Crystal record: RaCd2Sb2 (P-3m1)

The starting structure is a guess, made by putting other elements into another crystal's structure, with its cell estimated from like compounds, by learned potentials and a fit to DFT's volumes.

We optimised the atoms and lattice with plane-wave HSE06 in our DFT code, keeping the symmetry. We then ran r2SCAN+SOC (our DFT code) on the result. For comparison we relaxed it with r2SCAN (our DFT code) and the machine-learned potential PET-MAD-S 1.6.

Computing times, on virtual CPUs of a shared Intel Xeon server
Method | k-points | One run
HSE06 (our DFT code) | 5×5×3 | 95 s on 2 CPUs
HSE06 (VASP) | 3×3×2 | not given
r2SCAN (our DFT code) | 9×9×5 | 1.7 min on 1 CPU
OFR2 (VASP) | 9×9×5 | not given
r2SCAN+SOC (our DFT code) | 9×9×5 | 2.1 min on 2 CPUs
HISS+SOC (our DFT code) | 3×3×2 | 14 min on 2 CPUs
PET-MAD-S 1.6 | n/a | under 1 s on 1 CPU
One run is the wall time to compute the 5-atom cell from scratch, at fixed geometry with those k-points, plus any analysis of its bands, orbitals and charges, which differs between methods. Semilocal runs correct the energies, forces and stresses of HSE06 (our DFT code), HSE06 (VASP) and HISS+SOC (our DFT code) for a coarse k-mesh, and a single run's time leaves them out.

The density of states is a broadened average over interpolated bands, and can be 20% or more from the value at the Fermi level itself.

The crystal is trigonal (P-3m1). Its primitive cell in JSON:
{"lattice_angstrom": [[4.8454, 0.0, 0.0], [-2.4227, 4.1962, 0.0], [0.0, 0.0, 8.3563]], "species": ["Cd", "Cd", "Sb", "Sb", "Ra"], "fractional": [[0.3333, 0.6667, 0.3708], [0.6667, 0.3333, 0.6292], [0.3333, 0.6667, 0.7292], [0.6667, 0.3333, 0.2708], [0.0, 0.0, 0.0]]}

Band gap (eV): HSE06 gives 0.46, r2SCAN gives 0.18, r2SCAN+SOC gives 0.00
Formation energy (eV/atom): HSE06 gives −0.625, r2SCAN gives −0.642, PET-MAD-S 1.6 gives −0.592
Volume per atom (Å³): HSE06 gives 33.98, r2SCAN gives 34.10, PET-MAD-S 1.6 gives 34.20
Bulk modulus (GPa): PET-MAD-S 1.6 gives 40
Density of states at E_F (states/eV per atom): r2SCAN+SOC gives 0.02
Shear modulus (GPa): PET-MAD-S 1.6 gives 17
Debye temperature from elasticity (K): PET-MAD-S 1.6 gives 163

In HSE06 the gap is nearly direct; the valence edge is mainly Sb p.

At 0 K, PBEsol in our DFT code finds no imaginary vibration at the zone centre.